Relaxed structures: P63mc CdSe(10-10) on I-42m Ag2BaGeS4(001)

3 cells of CdSe(10-10) on 2 of Ag2BaGeS4(001), with [0001] along [010]; the film is strained by +4.9% and −3.4% in the plane and −1.2% along its normal. The learned potential PET-MAD placed the film on the substrate, for up to three pairs of terminations. DFT then relaxed up to 6 Å on each side of the interface, with the rest of the substrate held and the rest of the film rigid, and the same atoms of each slab alone.

The strained slab of P63mc CdSe(10-10) alone (36 Cd and 36 Se atoms), relaxed in r2SCAN+rVV10:
72
Lattice="6.8125 0 0 0 13.6251 0 0 0 33.6" pbc="T T F"
Se 6.676 0.008 6.817
Se 6.676 4.55 6.818
Se 6.676 9.091 6.817
Cd 2.268 0.01 7.585
Cd 2.268 4.552 7.586
Cd 2.269 9.094 7.585
Cd 6.154 2.278 8.082
Cd 6.153 6.82 8.082
Cd 6.154 11.362 8.082
Se 3.448 2.281 8.154
Se 3.447 6.824 8.155
Se 3.448 11.365 8.154
Se 0.05 2.279 10.671
Cd 2.693 2.282 10.701
Se 0.049 6.82 10.671
Cd 2.693 6.823 10.702
Se 0.05 11.362 10.672
Cd 2.693 11.365 10.701
Se 3.489 0.012 11.815
Cd 6.136 0.006 11.848
Cd 6.136 4.548 11.848
Se 3.489 4.553 11.815
Se 3.489 9.095 11.815
Cd 6.136 9.09 11.848
Cd 2.73 0.012 14.348
Cd 2.73 4.553 14.348
Cd 2.73 9.095 14.348
Se 0.084 0.007 14.38
Se 0.084 4.548 14.38
Se 0.084 9.09 14.38
Se 3.489 2.283 15.517
Se 3.489 6.824 15.517
Se 3.489 11.366 15.517
Cd 6.136 2.277 15.55
Cd 6.136 6.819 15.55
Cd 6.136 11.36 15.55
Cd 2.73 2.283 18.05
Cd 2.73 6.824 18.05
Cd 2.73 11.366 18.05
Se 0.084 2.278 18.082
Se 0.084 6.819 18.082
Se 0.084 11.361 18.082
Se 3.489 0.012 19.219
Se 3.489 4.553 19.219
Se 3.489 9.095 19.219
Cd 6.136 0.006 19.252
Cd 6.136 4.548 19.252
Cd 6.136 9.09 19.252
Se 0.084 0.007 21.784
Cd 2.73 0.012 21.751
Se 0.084 4.548 21.784
Cd 2.73 4.553 21.751
Se 0.084 9.09 21.784
Cd 2.73 9.095 21.751
Se 3.457 2.283 22.93
Cd 6.101 2.277 22.898
Se 3.457 6.824 22.93
Cd 6.101 6.818 22.898
Se 3.457 11.366 22.93
Cd 6.101 11.36 22.898
Se 0.043 2.278 25.445
Se 0.043 6.819 25.445
Se 0.043 11.361 25.445
Cd 2.747 2.277 25.515
Cd 2.747 6.819 25.515
Cd 2.747 11.361 25.515
Cd 5.67 0.007 26.016
Cd 5.67 4.548 26.016
Cd 5.67 9.09 26.016
Se 3.263 0.007 26.783
Se 3.263 4.548 26.783
Se 3.263 9.09 26.783
